Relaxed structures from a DFT study of these cases:
- N on O's site with added F near the interface of amorphous Al2O3 on amorphous InGaZnO4
- N on O's site near the interface of amorphous Al2O3 on amorphous InGaZnO4

They can include metastable forms and reference structures, such as a clean host or a free molecule. Learned potentials proposed many of the starting structures, and made any amorphous part.

A periodic cell (Al52FGa20In20NO157Zn20, charge +3, net moment 1 μB), relaxed in r2SCAN:
271
Lattice="11 0 0 0 11 0 0 0 25.6374" pbc="T T T"
O 7.591 9.438 0.242
O 0.272 9.909 0.233
Ga 8.295 3.702 0.315
In 2.552 3.905 0.479
Zn 3.539 0.534 0.646
Zn 6.971 0.215 0.665
O 5.719 7.143 0.732
Ga 5.668 5.221 1.044
O 8.985 5.273 1.089
In 10.952 6.111 1.08
In 3.518 7.434 1.1
O 1.365 7.716 1.127
In 9.437 9.053 1.063
O 5.837 3.132 1.171
O 3.826 5.328 1.304
O 3.376 9.776 1.492
O 3.073 2.171 1.617
O 9.091 2.601 1.582
O 0.414 0.951 1.743
Zn 10.992 2.875 1.672
Zn 1.511 9.677 1.801
O 0.939 4.481 2.149
O 5.871 0.18 2.37
O 9.773 7.472 2.489
O 8.827 10.534 2.483
Ga 5.807 2.025 2.569
O 6.416 5.36 2.8
Zn 8.586 5.724 2.97
Ga 10.406 0.237 3.099
O 4.262 7.68 3.061
Ga 2.819 1.968 3.405
In 4.292 9.844 3.371
Zn 8.827 2.771 3.466
O 0.505 9.714 3.481
O 1.346 6.763 3.726
Ga 10.948 7.924 3.846
O 7.151 1.998 3.851
O 4.593 2.568 3.878
Ga 1.489 4.905 3.892
In 6.118 7.181 3.912
Zn 5.038 4.553 3.96
O 2.911 0.29 4.071
In 7.382 10.853 4.14
O 1.664 3.008 4.329
O 9.439 4.392 4.266
O 10.157 1.457 4.447
O 6.029 9.243 4.473
O 3.304 5.096 4.585
Zn 3.11 7.077 4.595
O 7.976 6.731 4.745
Zn 1.701 10.092 5.053
O 3.184 8.9 5.235
O 8.851 10.112 5.426
Ga 5.659 2.258 5.49
Zn 0.001 3.123 5.489
O 6.182 4.062 5.541
O 10.681 8.093 5.623
O 0.889 4.93 5.797
O 5.117 6.753 5.8
O 6.413 0.677 5.925
In 8.303 4.83 5.932
In 8.675 8.174 6.235
In 2.743 3.954 6.324
In 9.869 0.624 6.424
In 4.932 8.721 6.384
O 4.045 2.207 6.56
Zn 0.214 6.495 6.616
O 0.883 10.7 6.738
O 9.668 2.778 6.922
Zn 2.512 0.925 7.129
O 1.372 2.536 7.117
Zn 5.659 5.341 7.094
O 9.315 6.309 7.222
O 6.917 8.735 7.295
O 1.513 7.574 7.593
O 4.456 10.321 7.601
O 7.428 4.419 7.796
Ga 0.763 9.226 7.921
In 6.564 10.883 7.857
O 8.549 0.586 8.024
O 4.051 4.409 7.992
Ga 4.352 2.538 8.458
In 8.11 2.612 8.514
O 6.039 1.814 8.72
O 10.063 9.046 8.653
In 0.202 2.995 8.767
Zn 8.65 5.524 8.919
O 5.893 6.198 8.889
O 3.171 1.132 9.029
Zn 2.018 7.059 9.283
In 6.719 8.079 9.299
Ga 3.712 10.132 9.294
O 1.887 9.697 9.361
O 9.504 3.891 9.642
O 4.641 8.536 9.631
O 10.75 1.125 9.651
Ga 4.626 5.199 9.762
O 7.105 10.057 9.825
O 1.643 3.911 9.953
In 9.065 10.883 10.009
Zn 1.464 0.461 10.11
O 8.397 7.021 10.184
Ga 10.032 7.971 10.19
O 4.545 3.36 10.315
O 3.247 6.255 10.406
O 0.435 6.854 10.472
O 7.976 1.74 10.573
Zn 6.054 1.905 10.731
Ga 2.833 3.001 11.104
Ga 4.477 7.597 11.199
F 3.762 10.501 11.153
O 9.845 9.414 11.366
O 2.021 1.46 11.64
In 1.104 5.242 11.623
O 5.524 6.071 11.645
In 9.223 2.928 11.685
Zn 7.544 6.342 11.93
O 5.225 1.493 12.386
O 10.986 3.636 12.37
O 8.182 4.626 12.415
N 2.917 7.993 12.385
O 2.82 4.237 12.454
O 5.325 8.681 12.487
Zn 5.228 10.6 12.546
O 10.008 1.168 12.844
Ga 0.83 1.458 13.015
Zn 4.423 5.031 12.953
O 2.814 6.999 13.1
O 8.069 7.885 13.146
Ga 9.588 9.019 13.137
Ga 1.885 9.307 13.381
O 0.333 8.319 13.56
O 0.559 5.672 13.7
Ga 5.884 2.284 13.871
O 7.706 2.37 13.918
Ga 6.518 8.523 13.922
O 5.819 4.173 14.038
O 1.509 10.944 13.96
Al 7.886 4.194 14.086
Al 0.088 4.053 14.173
O 6.352 10.34 14.213
O 1.02 2.577 14.405
O 9.423 10.022 14.638
In 9.25 1.155 14.846
Al 0.513 7.014 14.775
O 9.471 3.866 14.912
O 3.006 9.151 14.95
O 7.507 5.659 15.086
O 3.985 5.821 15.163
O 5.639 7.603 15.331
Al 5.727 5.503 15.438
O 5.32 1.586 15.497
Al 3.634 7.569 15.574
Al 1.993 10.489 15.713
Al 6.208 0.049 15.806
O 1.923 6.88 15.798
O 10.115 7.298 15.777
O 3.064 3.485 15.889
Al 1.419 2.575 16.135
O 0.669 4.342 16.118
Al 2.413 5.12 16.066
Al 9.765 9.073 16.109
O 7.845 0.427 16.329
O 2.295 1.062 16.343
Al 8.516 6.6 16.252
O 8.09 8.397 16.358
O 0.46 9.729 16.352
O 10.525 1.941 16.543
Al 4.549 2.858 16.525
Al 9.792 3.64 16.734
O 5.682 4.239 16.756
O 5.479 9.8 16.829
Al 6.455 8.23 16.99
O 8.019 2.939 17.306
O 8.979 5.212 17.289
O 6.841 6.45 17.442
O 3.94 7.722 17.384
Al 7.229 4.506 17.627
O 2.712 10.16 17.625
Al 7.883 1.284 17.865
O 2.487 5.278 17.859
Al 4.19 9.379 17.942
O 4.272 2.026 18.014
O 1.539 2.623 18.086
Al 0.95 9.627 18.058
Al 2.623 1.113 18.181
Al 2.687 6.918 18.389
O 10.339 3.57 18.543
O 10.139 9.144 18.522
Al 10.879 1.83 18.647
O 1.333 8.004 18.596
O 6.46 0.591 18.683
Al 1.149 4.337 18.662
O 0.883 0.232 18.827
O 9.311 0.887 18.82
O 6.694 8.548 18.768
O 0.131 5.788 19.046
Al 7.212 6.851 19.229
Al 10.666 7.489 19.242
Al 9.426 5.06 19.263
O 7.455 4.798 19.381
O 8.957 6.894 19.446
Al 5.107 1.571 19.519
O 4.524 9.393 19.697
Al 9.454 10.348 19.665
Al 6.371 10.019 19.837
O 3.315 0.914 19.907
O 3.45 6.779 19.964
O 1.897 4.232 20.344
O 5.936 6.428 20.402
O 0.439 1.922 20.454
O 5.976 2.838 20.492
O 7.985 10.215 20.548
Al 0.978 0.21 20.718
Al 6.145 4.654 20.809
Al 4.837 7.796 20.786
O 5.546 0.391 20.913
O 2.101 9.786 20.88
O 9.724 4.657 20.984
Al 2.954 5.474 21.02
O 0.126 7.518 21.036
Al 3.771 10.543 20.983
O 10.476 10.303 21.064
Al 1.327 2.98 21.477
O 6.181 8.82 21.494
O 4.351 4.601 21.661
Al 6.579 1.666 21.847
Al 1.738 8.277 21.85
Al 10.992 5.67 21.855
O 1.716 6.344 22.02
O 3.607 8.188 22.074
O 8.247 2.307 22.246
Al 7.59 9.621 22.17
O 7.157 4.844 22.328
Al 8.795 4.124 22.405
O 0.988 0.49 22.524
O 2.714 2.439 22.492
O 0.502 4.001 22.637
O 3.865 10.913 22.792
Al 4.145 3.375 22.935
Al 10.607 10.25 22.881
O 6.982 0.094 23.043
O 9.07 9.057 22.979
O 5.609 2.404 23.146
O 9.765 5.94 23.102
Al 2.462 0.851 23.316
O 0.785 8.89 23.285
O 5.007 6.383 23.683
Al 4.159 7.866 23.699
Al 6.572 5.731 23.751
Al 9.249 7.452 23.78
Al 5.348 10.781 23.774
Al 8.685 1.676 23.868
O 9.992 0.509 24.177
O 9.31 3.511 24.172
O 7.563 7.143 24.22
Al 0.091 3.907 24.324
O 5.361 9.082 24.295
O 4.051 3.447 24.697
O 2.8 7.982 24.764
O 2.124 0.524 24.962
Al 5.704 2.598 25.03
Al 1.039 8.396 25.026
O 6.695 4.558 25.113
O 5.207 0.775 25.244
O 7.506 1.918 25.181
O 1.01 5.136 25.158
O 10.271 7.657 25.208
Al 6.553 8.181 25.262
O 0.57 2.567 25.35
Al 0.428 0.738 25.516

A periodic cell (Al52FGa20In20NO157Zn20, charge +1, net moment 1 μB), relaxed in r2SCAN:
271
Lattice="11 0 0 0 11 0 0 0 25.6374" pbc="T T T"
O 7.562 9.428 0.241
O 0.269 9.905 0.215
Ga 8.29 3.722 0.302
In 2.542 3.907 0.46
Zn 6.942 0.21 0.637
Zn 3.528 0.55 0.65
O 5.717 7.145 0.73
Ga 5.654 5.221 1.037
In 9.422 9.053 1.029
O 8.958 5.295 1.093
In 10.934 6.116 1.081
In 3.522 7.445 1.079
O 1.361 7.71 1.112
O 5.816 3.133 1.165
O 3.811 5.336 1.285
O 3.368 9.794 1.502
O 3.049 2.187 1.631
O 9.087 2.62 1.568
O 0.401 0.953 1.715
Zn 10.991 2.879 1.653
Zn 1.5 9.662 1.778
O 0.925 4.486 2.162
O 5.861 0.19 2.37
O 9.765 7.488 2.484
O 8.825 10.519 2.472
Ga 5.818 2.039 2.574
O 6.387 5.36 2.803
Zn 8.571 5.745 2.974
Ga 10.405 0.23 3.067
O 4.248 7.691 3.056
Ga 2.808 1.991 3.422
In 4.276 9.855 3.383
Zn 8.846 2.789 3.458
O 0.512 9.72 3.474
O 1.336 6.782 3.731
O 7.172 2.005 3.833
Ga 10.932 7.939 3.845
O 4.593 2.571 3.883
Ga 1.477 4.921 3.898
In 6.099 7.187 3.914
Zn 5.033 4.559 3.987
O 2.899 0.308 4.082
In 7.364 10.863 4.119
O 9.439 4.428 4.235
O 10.179 1.456 4.406
O 1.659 3.025 4.369
O 6.016 9.25 4.48
O 3.292 5.112 4.589
Zn 3.102 7.095 4.596
O 7.951 6.732 4.748
Zn 1.693 10.105 5.063
O 3.184 8.916 5.246
O 8.806 10.12 5.429
Ga 5.606 2.265 5.523
Zn 10.975 3.17 5.511
O 6.161 4.055 5.571
O 10.652 8.121 5.619
O 0.881 4.974 5.803
O 5.103 6.76 5.808
O 6.392 0.692 5.913
In 8.306 4.774 5.945
In 8.64 8.169 6.239
In 9.82 0.667 6.369
In 2.716 4.002 6.36
In 4.936 8.723 6.411
O 3.976 2.228 6.567
Zn 0.206 6.54 6.632
O 9.455 2.834 6.723
O 0.852 10.741 6.732
Zn 2.422 0.996 7.146
Zn 5.643 5.364 7.139
O 1.258 2.606 7.154
O 9.312 6.312 7.205
O 6.914 8.745 7.342
O 1.499 7.632 7.601
O 4.486 10.341 7.606
O 7.402 4.47 7.832
Ga 0.738 9.279 7.942
In 6.583 10.912 7.852
O 8.584 0.617 8.028
O 4.028 4.431 8.011
Ga 4.334 2.578 8.482
In 8.127 2.651 8.489
O 6.041 1.859 8.683
O 10.048 9.086 8.679
In 0.283 3.031 8.928
Zn 8.643 5.571 8.916
O 5.858 6.245 8.905
O 3.142 1.162 9.003
Zn 2.043 7.126 9.292
Ga 3.71 10.144 9.273
In 6.663 8.13 9.39
O 1.879 9.738 9.369
O 9.531 3.917 9.594
O 4.549 8.505 9.604
O 10.783 1.141 9.7
O 7.087 10.131 9.827
Ga 4.662 5.246 9.887
O 1.746 3.924 10.029
In 9.079 10.905 10.023
Zn 1.51 0.49 10.161
O 8.38 7.052 10.182
Ga 10.025 7.985 10.207
O 4.571 3.372 10.332
O 0.415 6.847 10.428
O 8.011 1.783 10.546
O 3.194 6.263 10.451
Zn 6.093 1.98 10.707
F 3.871 10.552 11.102
Ga 2.904 3.033 11.225
Ga 4.447 7.637 11.249
O 9.836 9.423 11.386
O 5.502 6.044 11.602
O 2.076 1.474 11.689
In 9.249 2.946 11.703
In 1.216 5.332 11.657
Zn 7.533 6.341 11.928
O 5.779 8.669 12.148
O 5.297 1.468 12.344
O 0.013 3.702 12.319
Zn 5.489 10.565 12.345
O 8.143 4.603 12.391
O 2.894 4.298 12.531
N 3.128 8.042 12.555
O 10.026 1.185 12.836
Ga 0.854 1.401 13.046
Zn 4.433 5.193 13.143
O 8.193 7.788 13.207
Ga 9.654 8.976 13.164
Ga 1.976 9.242 13.434
O 3.482 7.16 13.502
O 0.384 8.29 13.574
O 0.614 5.672 13.701
Ga 6.589 8.479 13.838
Ga 5.872 2.291 13.852
O 7.707 2.346 13.916
O 1.476 10.884 13.96
Al 0.103 4.053 14.135
O 5.841 4.157 14.067
Al 7.852 4.184 14.076
O 6.36 10.288 14.151
O 1.042 2.584 14.378
O 9.435 9.994 14.651
In 9.239 1.129 14.841
Al 0.529 6.989 14.798
O 9.479 3.87 14.871
O 7.521 5.654 15.067
O 2.988 9.184 15.063
O 5.661 7.625 15.251
O 4.07 5.742 15.405
O 5.294 1.537 15.452
Al 3.636 7.528 15.452
Al 6.186 0.006 15.737
Al 5.8 5.535 15.653
Al 1.947 10.477 15.737
O 1.944 6.825 15.782
O 10.126 7.277 15.785
O 3.055 3.434 15.906
Al 1.405 2.559 16.13
O 0.666 4.318 16.127
Al 2.457 5.088 16.112
Al 9.759 9.048 16.142
Al 8.532 6.57 16.23
O 7.818 0.368 16.298
O 2.263 1.044 16.35
O 8.092 8.35 16.387
O 0.435 9.719 16.389
O 10.527 1.915 16.491
Al 4.539 2.786 16.52
Al 9.812 3.613 16.702
O 5.728 4.098 16.793
O 5.467 9.796 16.797
Al 6.416 8.217 16.936
O 8.06 2.849 17.28
O 8.926 5.156 17.257
O 6.713 6.386 17.347
O 3.943 7.711 17.343
Al 7.254 4.368 17.645
O 2.695 10.171 17.674
Al 7.872 1.206 17.843
O 2.504 5.247 17.889
Al 4.171 9.358 17.901
O 4.255 1.953 18.014
O 1.52 2.605 18.098
Al 0.944 9.604 18.096
Al 2.596 1.079 18.198
Al 2.701 6.907 18.371
O 10.312 3.537 18.529
O 10.139 9.124 18.542
O 1.34 7.979 18.589
O 6.45 0.55 18.679
Al 10.865 1.818 18.674
Al 1.132 4.337 18.657
O 6.644 8.496 18.725
O 0.855 0.224 18.843
O 9.303 0.85 18.802
O 0.097 5.776 18.918
Al 9.432 5.068 19.216
Al 7.166 6.799 19.162
O 8.906 6.867 19.33
Al 10.659 7.462 19.289
O 7.431 4.76 19.361
Al 5.087 1.519 19.531
O 4.508 9.372 19.671
Al 9.45 10.322 19.669
Al 6.347 9.976 19.815
O 3.289 0.883 19.941
O 3.432 6.761 19.972
O 1.863 4.253 20.356
O 5.92 6.396 20.372
O 0.423 1.92 20.468
O 5.969 2.806 20.483
O 7.965 10.164 20.516
Al 0.957 0.205 20.733
Al 6.136 4.629 20.8
Al 4.821 7.771 20.757
O 5.543 0.355 20.914
O 9.737 4.723 20.942
O 2.035 9.748 20.863
O 0.068 7.49 21.019
Al 3.718 10.462 20.987
Al 2.931 5.481 21.073
O 10.423 10.373 21.09
Al 1.289 3.003 21.479
O 6.174 8.782 21.477
O 4.361 4.582 21.653
Al 6.586 1.652 21.835
Al 0.029 5.784 21.807
Al 1.638 8.168 21.78
O 3.6 8.24 22.03
Al 7.575 9.605 22.147
O 8.253 2.326 22.247
O 1.796 6.283 22.161
O 7.17 4.842 22.313
Al 8.857 4.184 22.387
O 0.984 0.47 22.543
O 2.68 2.458 22.503
O 0.403 3.967 22.625
O 3.846 10.917 22.787
Al 4.135 3.364 22.92
Al 10.594 10.234 22.876
O 6.976 0.085 23.026
O 9.042 9.063 22.994
O 5.599 2.386 23.137
O 9.765 5.918 23.098
Al 2.453 0.859 23.31
O 0.756 8.861 23.274
Al 6.565 5.729 23.724
O 5.009 6.41 23.67
Al 4.131 7.883 23.65
Al 5.336 10.786 23.749
Al 9.252 7.445 23.752
Al 8.69 1.703 23.864
O 9.983 0.52 24.187
O 9.292 3.524 24.205
O 7.564 7.132 24.21
Al 0.076 3.924 24.315
O 5.35 9.087 24.272
O 4.048 3.443 24.687
O 2.809 8.013 24.765
O 2.124 0.541 24.964
Al 5.7 2.597 25.017
Al 1.035 8.385 24.997
O 6.675 4.56 25.104
O 5.194 0.771 25.235
O 7.492 1.915 25.175
O 0.995 5.139 25.17
O 10.256 7.648 25.201
Al 6.535 8.171 25.23
O 0.573 2.581 25.342
Al 0.419 0.743 25.491

A periodic cell (Al52FGa20In20NO157Zn20, charge +2, net moment 2 μB), relaxed in r2SCAN:
271
Lattice="11 0 0 0 11 0 0 0 25.6374" pbc="T T T"
O 7.581 9.426 0.247
O 0.276 9.905 0.223
Ga 8.3 3.713 0.302
In 2.554 3.893 0.464
Zn 6.959 0.208 0.625
Zn 3.541 0.535 0.635
O 5.735 7.136 0.735
Ga 5.666 5.209 1.036
In 9.438 9.043 1.038
O 8.984 5.276 1.099
In 10.953 6.109 1.065
In 3.529 7.431 1.076
O 1.37 7.708 1.109
O 5.834 3.121 1.164
O 3.824 5.325 1.282
O 3.379 9.786 1.496
O 3.072 2.166 1.627
O 9.089 2.599 1.567
Zn 10.989 2.872 1.65
O 0.421 0.951 1.726
Zn 1.514 9.656 1.777
O 0.937 4.47 2.147
O 5.879 0.168 2.362
O 9.783 7.472 2.487
O 8.851 10.506 2.486
Ga 5.819 2.014 2.561
O 6.412 5.327 2.797
Zn 8.613 5.715 2.98
O 4.274 7.679 3.043
Ga 10.43 0.222 3.077
Ga 2.822 1.956 3.413
Zn 8.833 2.764 3.448
In 4.298 9.841 3.365
O 0.528 9.705 3.475
O 1.371 6.768 3.699
O 7.167 1.978 3.838
Ga 10.967 7.916 3.834
O 4.605 2.543 3.879
Ga 1.497 4.909 3.87
In 6.139 7.159 3.868
Zn 5.07 4.527 3.994
O 2.914 0.282 4.101
In 7.397 10.833 4.112
O 9.466 4.379 4.246
O 10.181 1.444 4.421
O 1.675 3.002 4.358
O 6.051 9.216 4.444
O 3.316 5.082 4.556
Zn 3.134 7.061 4.568
O 7.985 6.686 4.737
Zn 1.707 10.049 5.061
O 3.204 8.876 5.238
O 8.832 10.095 5.447
Ga 5.645 2.211 5.498
Zn 10.95 3.179 5.474
O 6.195 4.003 5.582
O 10.711 8.09 5.617
O 0.897 4.966 5.771
O 5.144 6.708 5.769
O 6.429 0.641 5.911
In 8.348 4.745 5.966
In 8.693 8.122 6.202
In 2.708 3.934 6.277
In 4.985 8.682 6.341
In 9.831 0.661 6.378
O 3.984 2.171 6.524
Zn 0.275 6.525 6.659
O 0.863 10.697 6.739
O 9.476 2.84 6.775
Zn 2.39 0.982 7.043
O 1.238 2.589 7.122
Zn 5.691 5.33 7.099
O 9.37 6.284 7.219
O 6.947 8.651 7.285
O 4.573 10.26 7.579
O 1.54 7.605 7.671
In 6.65 10.84 7.842
O 4.007 4.36 7.933
O 7.424 4.485 7.854
O 8.612 0.624 8.044
Ga 0.788 9.257 7.966
Ga 4.326 2.472 8.43
In 8.075 2.634 8.525
O 6.036 1.797 8.657
O 10.119 9.081 8.738
O 3.073 1.105 8.897
In 0.257 3.001 8.892
Zn 8.727 5.528 8.935
O 5.776 6.177 8.929
Ga 3.794 10.145 9.22
In 6.682 8.024 9.3
Zn 2.018 7.251 9.447
O 1.98 9.671 9.427
O 9.517 3.853 9.648
Ga 4.443 5.147 9.633
O 10.795 1.125 9.731
O 4.62 8.536 9.739
O 7.215 9.974 9.752
O 1.718 3.886 10.049
In 9.105 10.871 10.025
Zn 1.524 0.468 10.107
O 8.383 7.001 10.196
Ga 10.01 7.966 10.247
O 4.516 3.329 10.272
O 3.268 6.273 10.464
O 0.382 6.792 10.466
F 4.682 0.033 10.615
O 7.934 1.711 10.578
Zn 5.987 1.776 10.731
Ga 2.908 2.98 11.231
Ga 4.486 7.6 11.311
O 9.84 9.407 11.424
O 2.141 1.372 11.686
In 9.179 2.872 11.743
In 1.098 5.224 11.676
O 5.57 6.229 11.925
Zn 7.568 6.357 11.996
N 2.521 8.106 12.142
O 0.018 3.523 12.362
O 8.242 4.641 12.434
O 5.113 1.622 12.475
O 2.853 4.257 12.535
O 5.042 8.831 12.599
Zn 5.072 10.731 12.66
O 10.01 1.104 12.848
O 2.55 7.033 12.789
Ga 0.83 1.447 12.993
Zn 4.443 5.08 13.072
O 7.966 7.979 13.126
Ga 9.507 9.063 13.198
Ga 1.75 9.261 13.492
O 0.215 8.288 13.626
O 0.36 5.642 13.668
Ga 5.899 2.321 13.929
O 7.725 2.356 13.856
Ga 6.393 8.578 13.877
O 1.512 10.945 13.979
O 5.894 4.192 14.092
Al 7.884 4.208 14.096
Al 0.066 4.001 14.191
O 6.335 10.399 14.212
O 1.022 2.536 14.41
O 9.429 10.027 14.725
Al 0.422 6.946 14.789
In 9.255 1.149 14.869
O 9.449 3.79 14.932
O 2.993 9.137 14.935
O 7.553 5.704 15.073
O 4.033 5.821 15.132
O 5.631 7.635 15.331
O 5.34 1.608 15.547
Al 5.783 5.553 15.494
O 1.934 6.837 15.644
Al 3.64 7.561 15.55
Al 2.025 10.5 15.746
Al 6.207 0.061 15.829
O 3.082 3.485 15.875
O 10.125 7.287 15.886
Al 2.426 5.114 16.039
Al 1.431 2.576 16.14
O 0.683 4.341 16.061
Al 9.788 9.074 16.219
O 7.841 0.428 16.345
Al 8.51 6.612 16.306
O 2.329 1.079 16.356
O 8.097 8.407 16.399
O 0.5 9.731 16.358
O 10.536 1.929 16.556
Al 4.548 2.87 16.562
Al 9.759 3.6 16.756
O 5.684 4.244 16.774
O 5.463 9.8 16.82
Al 6.457 8.248 16.98
O 8.002 2.908 17.321
O 8.941 5.171 17.278
O 6.806 6.445 17.405
O 3.903 7.71 17.367
O 2.731 10.169 17.618
Al 7.222 4.471 17.652
O 2.49 5.289 17.823
Al 7.868 1.261 17.891
Al 4.19 9.357 17.945
O 4.265 2.054 18.057
O 1.544 2.643 18.081
Al 0.973 9.63 18.069
Al 2.626 1.124 18.204
Al 2.683 6.906 18.423
O 10.33 3.559 18.539
O 10.14 9.162 18.473
O 1.347 8.012 18.59
O 6.436 0.569 18.681
Al 10.882 1.832 18.652
Al 1.148 4.36 18.66
O 0.895 0.245 18.816
O 9.31 0.885 18.823
O 6.649 8.532 18.761
O 0.119 5.802 18.913
Al 9.445 5.093 19.223
Al 7.194 6.838 19.215
O 8.936 6.906 19.348
Al 10.678 7.487 19.287
O 7.439 4.802 19.381
Al 5.099 1.551 19.552
O 4.509 9.376 19.698
Al 9.454 10.339 19.655
Al 6.351 10.004 19.848
O 3.315 0.884 19.925
O 3.443 6.758 19.992
O 1.887 4.268 20.348
O 0.455 1.929 20.443
O 5.934 6.422 20.405
O 5.997 2.824 20.494
O 7.98 10.186 20.521
Al 0.973 0.214 20.72
Al 6.157 4.646 20.819
Al 4.834 7.785 20.79
O 5.554 0.377 20.926
O 9.755 4.743 20.941
O 2.054 9.76 20.86
O 0.095 7.507 21.013
Al 3.728 10.479 21.001
Al 2.947 5.484 21.104
O 10.447 10.363 21.063
Al 1.302 3.011 21.472
O 6.185 8.812 21.491
O 4.378 4.587 21.664
Al 6.611 1.668 21.847
Al 0.041 5.801 21.813
Al 1.655 8.182 21.792
O 3.606 8.247 22.045
O 8.279 2.335 22.247
O 1.804 6.29 22.175
Al 7.597 9.621 22.157
O 7.193 4.85 22.324
Al 8.882 4.196 22.393
O 0.991 0.485 22.525
O 2.694 2.464 22.494
O 0.409 3.967 22.619
O 3.855 10.926 22.79
Al 4.15 3.364 22.927
Al 10.61 10.242 22.864
O 6.993 0.096 23.031
O 9.064 9.069 22.987
O 5.616 2.395 23.141
O 9.778 5.929 23.098
Al 2.457 0.867 23.308
O 0.774 8.877 23.275
Al 6.582 5.733 23.734
O 5.025 6.415 23.668
Al 4.144 7.886 23.664
Al 5.35 10.788 23.748
Al 9.262 7.452 23.754
Al 8.712 1.709 23.865
O 10.002 0.52 24.18
O 9.311 3.529 24.208
O 7.577 7.139 24.214
Al 0.096 3.916 24.314
O 5.364 9.09 24.281
O 4.059 3.435 24.692
O 2.818 8.013 24.769
O 2.129 0.533 24.958
Al 5.714 2.594 25.018
Al 1.046 8.391 24.998
O 6.688 4.559 25.108
O 5.21 0.77 25.233
O 7.509 1.915 25.17
O 1.018 5.133 25.162
O 10.271 7.65 25.199
Al 6.548 8.172 25.24
O 0.586 2.574 25.345
Al 0.429 0.737 25.496
